Relaxed structures: Pca21 HfO2(110) on R-3m KPrS2(10-14)

3 cells of HfO2(110) on 3 of KPrS2(10-14), with [1-11] along [20-2-1]; the film is strained by +2.0% and −0.8% in the plane and −0.1% along its normal. The learned potential PET-MAD placed the film on the substrate, for up to three pairs of terminations. DFT then relaxed up to 6 Å on each side of the interface, with the rest of the substrate held and the rest of the film rigid, and the same atoms of each slab alone.

The interface (60 Hf, 18 K, 120 O, 18 Pr and 36 S atoms), relaxed in r2SCAN+rVV10:
252
Lattice="0 8.7677 0 -12.6218 0 0 0 0 48" pbc="T T F"
S -12.62 1.022 6.691
S -8.413 1.022 6.691
S -4.206 1.022 6.691
K -10.515 7.359 6.758
K -6.308 7.359 6.758
K -2.101 7.359 6.758
Pr -10.518 2.86 6.941
Pr -6.311 2.86 6.941
Pr -2.104 2.86 6.941
S -8.415 4.882 6.986
S -4.208 4.882 6.986
S 0 4.882 6.986
S -10.519 3.033 9.748
S -6.312 3.033 9.748
S -2.105 3.033 9.748
K -8.416 0.628 9.863
K -4.209 0.628 9.863
K -0.002 0.628 9.863
Pr -8.417 5.048 9.851
Pr -4.209 5.048 9.851
Pr -0.002 5.048 9.851
S -10.523 7.008 10.011
S -6.316 7.008 10.011
S -2.109 7.008 10.011
S -8.414 5.134 12.776
S -4.207 5.134 12.776
S 0 5.134 12.776
K -10.518 2.711 12.93
K -6.311 2.711 12.93
K -2.104 2.711 12.93
Pr -10.518 7.095 12.93
Pr -6.311 7.095 12.93
Pr -2.104 7.095 12.93
S -8.414 0.288 13.084
S -4.207 0.288 13.084
S 0 0.288 13.084
S -10.518 7.153 15.809
S -6.311 7.153 15.809
S -2.104 7.153 15.809
Pr -8.414 0.346 15.963
Pr -4.207 0.346 15.963
Pr 0 0.346 15.963
K -8.414 4.73 15.963
K -4.207 4.73 15.963
K 0 4.73 15.963
S -10.518 2.307 16.117
S -6.311 2.307 16.117
S -2.104 2.307 16.117
S -4.247 0.455 18.835
S -8.346 0.412 18.873
S -0.004 0.442 18.855
Pr -10.472 2.363 18.996
Pr -2.129 2.41 18.978
Pr -6.318 2.468 19.037
S -12.585 4.292 18.965
K -2.091 6.727 18.968
K -10.571 6.822 19.001
K -6.232 6.762 19.026
S -8.383 4.443 19.146
S -4.235 4.314 19.374
S -10.308 2.5 21.8
Pr -12.585 4.368 21.8
K -4.043 8.644 21.785
S -2.099 2.384 21.873
S -1.979 6.252 22.005
K -8.228 0.113 22.081
Pr -8.536 4.741 22.052
K -0.001 0.197 22.181
S -6.493 2.689 22.302
S -10.777 6.479 22.28
S -6.097 6.52 22.413
Pr -4.033 4.347 22.551
O -12.279 3.974 24.054
O -8.244 4.891 24.357
O -3.374 2.949 24.613
O -3.456 5.937 24.646
O -11.686 8.6 24.649
O -7.752 0.863 24.719
Hf -11.61 6.431 24.844
Hf -5.347 6.426 24.829
O -1.26 1.488 24.873
Hf -7.448 3.097 24.859
O -5.662 4.391 24.861
O -9.576 7.214 24.94
Hf -1.271 3.56 25.045
Hf -3.235 0.913 25.106
O -4.92 8.492 25.092
Hf -9.723 0.455 25.264
O -9.512 2.562 25.253
O -0.85 5.673 25.396
O -2.085 8.193 25.931
O -5.964 2.185 26.002
O -10.556 5.128 25.959
Hf -8.622 6.016 26.242
Hf -0.222 0.462 26.332
O -6.758 6.953 26.27
Hf -6.63 0.331 26.441
Hf -4.484 3.611 26.379
Hf -2.426 6.276 26.506
O -0.157 2.853 26.68
Hf -10.757 3.281 26.662
O -7.782 4.151 26.733
O -2.437 4.101 26.805
O -4.503 5.725 26.843
O -12.008 7.339 26.771
O -10.89 1.107 26.877
O -3.554 1.608 26.87
O -8.63 8.625 26.889
O -5.372 8.625 28.124
O -1.099 0.537 28.226
O -9.539 2.854 28.241
O -1.129 5.804 28.214
O -9.491 6.257 28.171
O -5.306 3.485 28.272
O -7.329 1.505 28.365
O -11.581 4.423 28.411
O -3.14 7.365 28.384
Hf -1.06 3.712 28.488
Hf -5.229 6.577 28.543
Hf -9.464 0.73 28.555
Hf -3.184 0.664 28.639
Hf -7.408 3.568 28.625
Hf -11.619 6.507 28.57
O -6.939 5.615 29.007
O -2.672 2.653 29.152
O -11.079 8.451 29.155
O -12.323 2.379 29.547
O -3.926 5.332 29.604
O -8.126 8.235 29.603
Hf -6.396 0.624 30.058
Hf -10.604 3.547 30.058
Hf -2.189 6.47 30.058
Hf -0.164 0.522 30.186
Hf -4.371 3.444 30.186
Hf -8.578 6.367 30.186
O -4.375 1.24 30.315
O -8.583 4.162 30.315
O -0.168 7.085 30.315
O -9.73 1.637 30.408
O -6.408 2.807 30.438
O -1.316 4.56 30.408
O -10.616 5.73 30.438
O -5.523 7.483 30.408
O -2.201 8.652 30.438
O -11.542 0.067 31.841
O -3.128 2.989 31.841
O -7.335 5.912 31.841
O -7.316 0.603 31.878
O -11.523 3.526 31.878
O -3.109 6.448 31.878
O -0.951 1.625 31.958
O -5.158 4.548 31.958
O -9.366 7.47 31.958
Hf -3.054 0.875 32.101
Hf -7.261 3.798 32.101
Hf -11.468 6.72 32.101
Hf -9.434 0.788 32.224
Hf -1.019 3.711 32.224
Hf -5.227 6.633 32.224
O -8.912 2.781 32.715
O -0.498 5.703 32.715
O -4.705 8.626 32.715
O -5.94 2.519 33.185
O -10.148 5.442 33.185
O -1.733 8.364 33.185
Hf 0 0.743 33.67
Hf -4.207 3.666 33.67
Hf -8.414 6.588 33.67
Hf -6.389 0.64 33.799
Hf -10.596 3.563 33.799
Hf -2.182 6.486 33.799
O -10.601 1.358 33.928
O -2.186 4.281 33.928
O -6.394 7.203 33.928
O -3.334 1.756 34.021
O -7.541 4.679 34.021
O -11.748 7.601 34.021
O -8.427 0.003 34.051
O -0.012 2.926 34.051
O -4.219 5.848 34.051
O -5.146 0.185 35.454
O -0.92 0.722 35.49
O -9.353 3.108 35.454
O -5.127 3.644 35.49
O -0.939 6.03 35.454
O -9.334 6.567 35.49
O -7.177 1.744 35.571
O -11.384 4.666 35.571
O -2.969 7.589 35.571
Hf -9.279 0.994 35.714
Hf -0.865 3.917 35.714
Hf -5.072 6.839 35.714
Hf -3.038 0.907 35.837
Hf -7.245 3.829 35.837
Hf -11.452 6.752 35.837
O -2.516 2.899 36.327
O -6.723 5.822 36.327
O -10.931 8.744 36.327
O -12.162 2.64 36.805
O -3.747 5.562 36.805
O -7.954 8.485 36.805
Hf -6.191 0.867 37.231
Hf -10.398 3.789 37.231
Hf -1.984 6.712 37.231
Hf -0.027 0.748 37.381
Hf -4.234 3.671 37.381
Hf -8.441 6.593 37.381
O -4.2 1.488 37.534
O -8.407 4.41 37.534
O -12.615 7.333 37.534
O -2.034 0.107 37.692
O -9.559 1.865 37.651
O -6.241 3.03 37.692
O -1.145 4.788 37.651
O -10.448 5.953 37.692
O -5.352 7.71 37.651
O -11.381 0.344 39.05
O -7.154 0.921 39.06
O -2.966 3.267 39.05
O -11.361 3.844 39.06
O -7.173 6.189 39.05
O -2.947 6.766 39.06
O -0.816 1.829 39.17
O -5.023 4.752 39.17
O -9.23 7.674 39.17
Hf -9.292 1 39.517
Hf -2.893 1.139 39.503
Hf -0.878 3.923 39.517
Hf -7.101 4.061 39.503
Hf -5.085 6.846 39.517
Hf -11.308 6.984 39.503
O -4.585 0.105 39.914
O -8.792 3.028 39.914
O -0.378 5.95 39.914
Hf -6.315 0.801 40.808
Hf -12.372 0.978 40.775
O -5.895 2.833 40.767
Hf -10.523 3.724 40.808
Hf -3.958 3.9 40.775
O -10.102 5.755 40.767
Hf -2.108 6.646 40.808
Hf -8.165 6.823 40.775
O -1.688 8.678 40.767
O -10.449 1.65 41.075
O -2.035 4.572 41.075
O -6.242 7.495 41.075
O -3.329 2.087 41.231
O -7.536 5.01 41.231
O -11.743 7.933 41.231
O -8.207 0.202 41.263
O -12.415 3.125 41.263
O -4 6.048 41.263

The strained slab of Pca21 HfO2(110) alone (60 Hf and 120 O atoms), relaxed in r2SCAN+rVV10:
180
Lattice="0 8.7677 0 -12.6218 0 0 0 0 30.24" pbc="T T F"
O -3.229 2.732 6.811
O -7.436 5.655 6.811
O -11.643 8.577 6.811
O -7.627 0.57 6.859
O -11.834 3.493 6.86
O -3.42 6.415 6.86
O -1.153 1.416 6.99
O -5.36 4.338 6.99
O -9.567 7.261 6.99
Hf -9.56 0.51 7.295
Hf -3.154 0.757 7.253
O -9.196 2.683 7.345
Hf -1.145 3.433 7.295
Hf -7.362 3.68 7.253
O -0.781 5.606 7.345
Hf -5.353 6.355 7.295
Hf -11.569 6.602 7.254
O -4.988 8.528 7.345
O -6.104 2.353 8.179
O -10.311 5.275 8.179
O -1.896 8.198 8.179
Hf -0.14 0.555 8.549
Hf -4.347 3.478 8.549
Hf -8.555 6.401 8.549
Hf -6.573 0.437 8.591
Hf -10.781 3.359 8.592
Hf -2.366 6.282 8.591
O -10.742 1.186 8.902
O -2.328 4.109 8.901
O -6.535 7.031 8.901
O -3.54 1.516 9.006
O -0.203 2.714 9.016
O -7.747 4.438 9.006
O -4.41 5.636 9.016
O -11.955 7.361 9.006
O -8.617 8.559 9.016
O -1.055 0.518 10.43
O -9.488 2.906 10.374
O -5.263 3.441 10.43
O -1.073 5.828 10.375
O -9.47 6.363 10.43
O -5.281 8.751 10.374
O -7.331 1.523 10.522
O -11.538 4.446 10.522
O -3.124 7.369 10.522
Hf -9.437 0.814 10.691
Hf -1.022 3.736 10.691
Hf -5.23 6.659 10.691
Hf -3.185 0.667 10.831
Hf -7.392 3.59 10.831
Hf -11.599 6.512 10.831
O -2.661 2.681 11.279
O -6.869 5.603 11.279
O -11.076 8.526 11.279
O -12.31 2.43 11.764
O -3.896 5.352 11.764
O -8.103 8.275 11.764
Hf -6.376 0.653 12.229
Hf -10.583 3.575 12.229
Hf -2.169 6.498 12.229
Hf -0.143 0.55 12.357
Hf -4.35 3.473 12.357
Hf -8.558 6.395 12.357
O -4.355 1.268 12.486
O -8.562 4.191 12.486
O -0.148 7.113 12.486
O -9.71 1.666 12.579
O -6.388 2.836 12.609
O -1.295 4.589 12.579
O -10.595 5.758 12.609
O -5.503 7.511 12.579
O -2.181 8.681 12.609
O -11.522 0.095 14.012
O -7.296 0.632 14.048
O -3.107 3.018 14.012
O -11.503 3.554 14.048
O -7.315 5.94 14.012
O -3.088 6.477 14.048
O -0.931 1.654 14.129
O -5.138 4.576 14.129
O -9.345 7.499 14.129
Hf -3.033 0.904 14.272
Hf -7.241 3.827 14.272
Hf -11.448 6.749 14.272
Hf -9.414 0.817 14.395
Hf -0.999 3.739 14.395
Hf -5.206 6.662 14.395
O -8.892 2.809 14.885
O -0.478 5.732 14.885
O -4.685 8.654 14.885
O -5.92 2.548 15.356
O -10.127 5.47 15.356
O -1.713 8.393 15.356
Hf -12.601 0.772 15.841
Hf -4.187 3.694 15.841
Hf -8.394 6.617 15.841
Hf -6.369 0.669 15.97
Hf -10.576 3.591 15.97
Hf -2.162 6.514 15.97
O -10.581 1.387 16.099
O -2.166 4.309 16.099
O -6.373 7.232 16.099
O -8.406 0.032 16.222
O -3.313 1.785 16.191
O -12.613 2.954 16.222
O -7.521 4.707 16.191
O -4.199 5.877 16.222
O -11.728 7.63 16.191
O -5.126 0.214 17.625
O -9.333 3.136 17.625
O -0.918 6.059 17.625
O -0.899 0.75 17.661
O -7.156 1.772 17.742
O -5.107 3.673 17.661
O -11.364 4.695 17.742
O -9.314 6.595 17.661
O -2.949 7.618 17.742
Hf -9.259 1.022 17.885
Hf -0.844 3.945 17.885
Hf -5.052 6.868 17.885
Hf -3.017 0.935 18.008
Hf -7.225 3.858 18.008
Hf -11.432 6.78 18.008
O -10.91 0.005 18.498
O -2.496 2.928 18.498
O -6.703 5.851 18.498
O -12.141 2.668 18.976
O -3.727 5.591 18.976
O -7.934 8.514 18.976
Hf -6.171 0.895 19.401
Hf -10.378 3.818 19.401
Hf -1.964 6.74 19.401
Hf -0.006 0.777 19.552
Hf -4.214 3.699 19.552
Hf -8.421 6.622 19.552
O -4.18 1.516 19.705
O -8.387 4.439 19.705
O -12.594 7.362 19.705
O -9.539 1.894 19.822
O -1.125 4.816 19.822
O -5.332 7.739 19.822
O -2.014 0.136 19.863
O -6.221 3.059 19.863
O -10.428 5.981 19.863
O -11.36 0.373 21.221
O -7.133 0.95 21.231
O -2.946 3.295 21.221
O -11.341 3.872 21.231
O -7.153 6.218 21.221
O -2.926 6.795 21.231
O -0.796 1.858 21.341
O -5.003 4.78 21.341
O -9.21 7.703 21.341
Hf -9.272 1.029 21.688
Hf -2.873 1.167 21.674
Hf -0.858 3.951 21.688
Hf -7.08 4.09 21.674
Hf -5.065 6.874 21.688
Hf -11.287 7.013 21.674
O -4.565 0.134 22.085
O -8.772 3.056 22.085
O -0.358 5.979 22.085
Hf -12.352 1.006 22.946
O -5.875 2.861 22.938
Hf -3.938 3.929 22.946
O -10.082 5.784 22.938
Hf -8.145 6.852 22.946
O -1.667 8.706 22.938
Hf -6.295 0.83 22.979
Hf -10.502 3.752 22.979
Hf -2.088 6.675 22.979
O -10.429 1.678 23.246
O -2.014 4.601 23.246
O -6.222 7.523 23.246
O -8.187 0.231 23.434
O -3.309 2.116 23.402
O -12.394 3.154 23.434
O -7.516 5.039 23.402
O -3.98 6.076 23.434
O -11.723 7.961 23.402

The interface (60 Hf, 18 K, 120 O, 18 Pr and 36 S atoms), relaxed in r2SCAN+rVV10:
252
Lattice="0 8.7677 0 -12.6218 0 0 0 0 50.4" pbc="T T F"
S -12.62 1.022 7.534
S -8.413 1.022 7.534
S -4.206 1.022 7.534
K -10.515 7.359 7.601
K -6.308 7.359 7.601
K -2.101 7.359 7.601
Pr -10.518 2.86 7.784
Pr -6.311 2.86 7.784
Pr -2.104 2.86 7.784
S -8.415 4.882 7.829
S -4.208 4.882 7.829
S 0 4.882 7.829
S -10.519 3.033 10.591
S -6.312 3.033 10.591
S -2.105 3.033 10.591
K -8.416 0.628 10.706
K -4.209 0.628 10.706
K -0.002 0.628 10.706
Pr -8.417 5.048 10.693
Pr -4.209 5.048 10.693
Pr -0.002 5.048 10.693
S -10.523 7.008 10.854
S -6.316 7.008 10.854
S -2.109 7.008 10.854
S -8.414 5.134 13.619
S -4.207 5.134 13.619
S 0 5.134 13.619
K -10.518 2.711 13.773
K -6.311 2.711 13.773
K -2.104 2.711 13.773
Pr -10.518 7.095 13.773
Pr -6.311 7.095 13.773
Pr -2.104 7.095 13.773
S -8.414 0.288 13.927
S -4.207 0.288 13.927
S 0 0.288 13.927
S -10.518 7.153 16.653
S -6.311 7.153 16.653
S -2.104 7.153 16.653
Pr -8.414 0.346 16.806
Pr -4.207 0.346 16.806
Pr 0 0.346 16.806
K -8.414 4.73 16.806
K -4.207 4.73 16.806
K 0 4.73 16.806
S -10.518 2.307 16.96
S -6.311 2.307 16.96
S -2.104 2.307 16.96
S -4.236 0.462 19.635
S -8.385 0.431 19.695
S -0.006 0.408 19.707
Pr -2.087 2.342 19.825
S -0.01 4.337 19.838
K -10.498 6.803 19.821
K -2.14 6.775 19.782
Pr -10.521 2.37 19.877
Pr -6.335 2.482 19.872
K -6.296 6.716 19.914
S -4.163 4.309 20.036
S -8.477 4.364 20.215
Pr -0.024 4.725 22.64
K -4.312 8.747 22.566
S -10.684 2.479 22.736
S -6.3 2.579 22.735
K -8.178 8.726 22.736
S -2.222 6.357 22.837
S -1.994 2.407 23.001
Pr -4.125 4.362 22.973
S -10.482 6.601 23.013
Pr -8.629 4.25 23.237
S -6.174 6.344 23.211
K -12.604 0.134 23.429
O -12.43 5.059 24.931
O -8.248 2.588 25.036
O -4.122 8.362 25.012
O -4.685 4.596 25.466
Hf -2.666 0.831 25.633
Hf -10.758 6.593 25.578
Hf -5.011 6.666 25.631
O -10.983 0.229 25.787
O -9.845 4.877 25.798
O -8.896 7.593 25.762
Hf -9.091 0.932 25.873
O -0.616 1.595 25.889
O -5.769 1.77 25.887
O -2.714 3.044 25.922
Hf -6.513 3.579 25.9
Hf -0.753 3.619 25.878
O -1.619 7.923 25.897
O -6.836 5.826 26.086
O -3.601 6.231 27.183
O -7.746 0.453 27.318
O -11.925 3.322 27.276
O -11.934 6.708 27.251
O -3.534 0.869 27.402
Hf -11.925 1.135 27.447
O -7.799 3.72 27.43
Hf -3.501 4.151 27.432
O -1.411 4.867 27.416
O -5.637 7.775 27.391
O -9.833 1.952 27.459
Hf -7.719 7.029 27.471
Hf -1.439 6.995 27.596
Hf -5.65 1.056 27.7
Hf -9.861 4.062 27.655
O -5.307 3.273 27.883
O -9.373 6.046 28.137
O -0.867 0.136 28.265
O -2.175 2.835 28.627
O -10.531 8.651 28.606
O -6.41 5.771 28.709
Hf -4.657 6.875 29.125
Hf -8.842 1.049 29.177
Hf -0.435 3.974 29.159
Hf -11.058 6.81 29.248
Hf -2.592 0.955 29.28
Hf -6.873 3.913 29.3
O -6.793 1.714 29.404
O -11.036 4.616 29.384
O -3.788 4.97 29.443
O -2.636 7.505 29.361
O -4.648 0.323 29.529
O -12.177 2.08 29.468
O -8.89 3.248 29.542
O -0.442 6.173 29.501
O -7.958 7.935 29.476
O -1.382 0.522 30.913
O -9.777 1.058 30.949
O -5.589 3.445 30.913
O -1.363 3.981 30.949
O -9.796 6.367 30.913
O -5.57 6.903 30.949
O -3.412 2.08 31.03
O -7.62 5.003 31.03
O -11.827 7.926 31.03
Hf -5.515 1.331 31.173
Hf -9.722 4.253 31.173
Hf -1.308 7.176 31.173
Hf -11.895 1.243 31.296
Hf -3.481 4.166 31.296
Hf -7.688 7.088 31.296
O -7.166 0.313 31.786
O -11.374 3.236 31.786
O -2.959 6.159 31.786
O -4.194 0.052 32.257
O -8.402 2.974 32.257
O -12.609 5.897 32.257
Hf -2.461 1.198 32.742
Hf -6.669 4.121 32.742
Hf -10.876 7.043 32.742
Hf -8.85 1.096 32.87
Hf -0.436 4.018 32.87
Hf -4.643 6.941 32.87
O -0.44 1.813 32.999
O -4.648 4.736 32.999
O -8.855 7.659 32.999
O -10.888 0.459 33.123
O -5.795 2.211 33.092
O -2.473 3.381 33.123
O -10.002 5.134 33.092
O -6.681 6.304 33.123
O -1.588 8.056 33.092
O -7.607 0.64 34.526
O -11.814 3.563 34.526
O -3.4 6.486 34.526
O -3.381 1.177 34.562
O -9.638 2.199 34.642
O -7.588 4.099 34.562
O -1.223 5.122 34.642
O -11.795 7.022 34.562
O -5.431 8.044 34.642
Hf -11.74 1.449 34.785
Hf -3.326 4.372 34.785
Hf -7.533 7.294 34.785
Hf -5.499 1.362 34.909
Hf -9.706 4.285 34.909
Hf -1.292 7.207 34.909
O -0.77 0.432 35.399
O -4.977 3.355 35.399
O -9.185 6.277 35.399
O -10.42 0.17 35.87
O -2.005 3.093 35.87
O -6.213 6.016 35.87
Hf -8.687 1.317 36.354
Hf -0.272 4.239 36.354
Hf -4.479 7.162 36.354
Hf -2.454 1.214 36.483
Hf -6.661 4.137 36.483
Hf -10.869 7.059 36.483
O -6.666 1.932 36.612
O -10.873 4.855 36.612
O -2.459 7.777 36.612
O -4.492 0.577 36.735
O -12.021 2.33 36.705
O -8.699 3.5 36.735
O -3.606 5.253 36.705
O -0.284 6.422 36.735
O -7.813 8.175 36.705
O -1.211 0.731 38.139
O -5.418 3.654 38.139
O -9.625 6.577 38.139
O -9.6 1.32 38.186
O -3.225 2.322 38.247
O -1.185 4.242 38.186
O -7.432 5.245 38.247
O -5.392 7.165 38.186
O -11.639 8.167 38.247
Hf -5.337 1.541 38.386
Hf -9.544 4.463 38.386
Hf -1.13 7.386 38.386
Hf -11.664 1.5 38.493
Hf -3.25 4.423 38.493
Hf -7.457 7.346 38.493
O -6.963 0.564 39.082
O -11.17 3.486 39.082
O -2.756 6.409 39.082
O -3.996 0.275 39.492
O -8.203 3.198 39.492
O -12.41 6.12 39.492
Hf -2.264 1.428 39.934
Hf -6.471 4.351 39.934
Hf -10.678 7.274 39.934
O -0.251 2.053 40.203
O -4.458 4.975 40.203
O -8.665 7.898 40.203
Hf -8.677 1.385 40.281
O -5.496 2.451 40.338
Hf -0.262 4.308 40.281
O -9.703 5.373 40.338
Hf -4.47 7.23 40.281
O -1.289 8.296 40.338
O -10.697 0.666 40.388
O -2.283 3.588 40.388
O -6.49 6.511 40.388
O -3.06 1.277 41.75
Hf -11.607 1.82 41.843
O -7.267 4.2 41.75
Hf -3.192 4.742 41.843
O -11.474 7.122 41.75
Hf -7.399 7.665 41.843
O -7.675 0.846 41.943
O -9.643 2.537 41.879
O -11.883 3.768 41.943
O -1.229 5.46 41.879
O -3.468 6.691 41.943
O -5.436 8.382 41.879
Hf -4.916 1.657 42.011
Hf -9.124 4.58 42.011
Hf -0.709 7.502 42.011
O -0.126 0.509 42.826
O -4.333 3.431 42.826
O -8.54 6.354 42.826

The strained slab of Pca21 HfO2(110) alone (60 Hf and 120 O atoms), relaxed in r2SCAN+rVV10:
180
Lattice="0 8.7677 0 -12.6218 0 0 0 0 32" pbc="T T F"
O -8.263 2.424 7.05
O -12.47 5.346 7.05
O -4.056 8.269 7.05
Hf -2.615 0.76 7.805
Hf -6.823 3.683 7.805
Hf -11.03 6.605 7.805
O -11.074 0.223 7.919
O -0.633 1.713 7.924
O -2.66 3.145 7.919
O -4.841 4.636 7.924
O -6.867 6.068 7.918
O -9.048 7.558 7.924
Hf -9.13 0.868 7.97
Hf -0.716 3.79 7.97
Hf -4.923 6.713 7.97
O -5.798 2.043 8.086
O -10.005 4.966 8.086
O -1.59 7.889 8.086
O -7.75 0.442 9.405
O -11.957 3.365 9.405
O -3.542 6.287 9.405
O -3.54 0.86 9.504
Hf -11.969 1.19 9.527
O -7.747 3.782 9.504
Hf -3.554 4.112 9.527
O -11.955 6.705 9.504
Hf -7.762 7.035 9.527
O -9.841 1.972 9.556
O -1.426 4.894 9.555
O -5.633 7.817 9.556
Hf -5.687 1.159 9.838
Hf -9.894 4.082 9.839
Hf -1.48 7.004 9.838
O -0.904 0.197 10.371
O -5.111 3.119 10.371
O -9.318 6.042 10.371
O -2.149 2.831 10.729
O -6.356 5.753 10.73
O -10.563 8.676 10.73
Hf -8.872 1.058 11.3
Hf -0.457 3.98 11.3
Hf -4.664 6.903 11.3
Hf -2.62 1.002 11.431
Hf -6.827 3.924 11.431
Hf -11.034 6.847 11.431
O -6.853 1.718 11.545
O -11.06 4.641 11.545
O -2.646 7.563 11.545
O -12.172 2.109 11.607
O -3.758 5.032 11.607
O -7.965 7.954 11.607
O -4.666 0.361 11.663
O -8.873 3.283 11.663
O -0.459 6.206 11.663
O -1.388 0.55 13.057
O -9.783 1.087 13.093
O -5.595 3.473 13.057
O -1.369 4.009 13.093
O -9.802 6.396 13.057
O -5.576 6.932 13.093
O -3.418 2.109 13.174
O -7.626 5.032 13.174
O -11.833 7.954 13.174
Hf -5.521 1.359 13.317
Hf -9.728 4.282 13.317
Hf -1.314 7.204 13.317
Hf -11.901 1.272 13.44
Hf -3.487 4.194 13.44
Hf -7.694 7.117 13.44
O -7.172 0.342 13.93
O -11.38 3.264 13.93
O -2.965 6.187 13.93
O -4.2 0.08 14.401
O -8.408 3.003 14.401
O -12.615 5.926 14.401
Hf -2.467 1.227 14.886
Hf -6.675 4.149 14.886
Hf -10.882 7.072 14.886
Hf -8.856 1.124 15.014
Hf -0.442 4.047 15.014
Hf -4.649 6.969 15.014
O -0.446 1.842 15.143
O -4.654 4.764 15.143
O -8.861 7.687 15.143
O -5.801 2.24 15.236
O -10.008 5.162 15.236
O -1.594 8.085 15.236
O -10.894 0.487 15.267
O -2.479 3.41 15.267
O -6.687 6.332 15.267
O -7.613 0.669 16.67
O -3.387 1.205 16.706
O -11.82 3.592 16.67
O -7.594 4.128 16.706
O -3.406 6.514 16.67
O -11.801 7.051 16.706
O -9.644 2.228 16.786
O -1.23 5.15 16.786
O -5.437 8.073 16.786
Hf -11.746 1.478 16.929
Hf -3.332 4.4 16.929
Hf -7.539 7.323 16.929
Hf -5.505 1.39 17.053
Hf -9.712 4.313 17.053
Hf -1.298 7.236 17.053
O -0.776 0.461 17.543
O -4.983 3.383 17.543
O -9.191 6.306 17.543
O -10.426 0.199 18.014
O -2.011 3.122 18.014
O -6.219 6.044 18.014
Hf -8.693 1.345 18.498
Hf -0.278 4.268 18.498
Hf -4.485 7.191 18.498
Hf -2.46 1.243 18.627
Hf -6.667 4.165 18.627
Hf -10.875 7.088 18.627
O -6.672 1.961 18.756
O -12.027 2.358 18.849
O -10.879 4.883 18.756
O -3.612 5.281 18.849
O -2.465 7.806 18.756
O -7.819 8.204 18.849
O -4.497 0.606 18.879
O -8.705 3.528 18.879
O -0.29 6.451 18.879
O -1.217 0.76 20.283
O -9.606 1.348 20.33
O -5.424 3.682 20.283
O -1.191 4.271 20.33
O -9.631 6.605 20.283
O -5.398 7.193 20.33
O -3.231 2.351 20.391
O -7.438 5.273 20.391
O -11.645 8.196 20.391
Hf -5.343 1.569 20.53
Hf -9.55 4.492 20.53
Hf -1.136 7.415 20.53
Hf -11.67 1.529 20.637
Hf -3.256 4.452 20.637
Hf -7.463 7.374 20.637
O -6.969 0.592 21.226
O -11.176 3.515 21.226
O -2.761 6.438 21.226
O -4.002 0.304 21.636
O -8.209 3.226 21.636
O -12.416 6.149 21.636
Hf -2.27 1.457 22.078
Hf -6.477 4.38 22.078
Hf -10.684 7.302 22.078
O -0.257 2.081 22.347
O -4.464 5.004 22.347
O -8.671 7.926 22.347
Hf -8.683 1.414 22.426
Hf -0.268 4.336 22.426
Hf -4.476 7.259 22.426
O -10.703 0.694 22.532
O -5.502 2.479 22.482
O -2.289 3.617 22.532
O -9.709 5.402 22.482
O -6.496 6.539 22.532
O -1.295 8.324 22.482
O -3.066 1.306 23.895
O -7.273 4.228 23.895
O -11.48 7.151 23.895
Hf -11.613 1.848 23.987
O -9.649 2.566 24.023
Hf -3.198 4.771 23.987
O -1.235 5.488 24.023
Hf -7.405 7.693 23.987
O -5.442 8.411 24.023
O -7.681 0.874 24.087
O -11.889 3.797 24.087
O -3.474 6.719 24.087
Hf -4.922 1.686 24.155
Hf -9.13 4.608 24.155
Hf -0.715 7.531 24.155
O -0.132 0.537 24.97
O -4.339 3.46 24.97
O -8.546 6.382 24.97
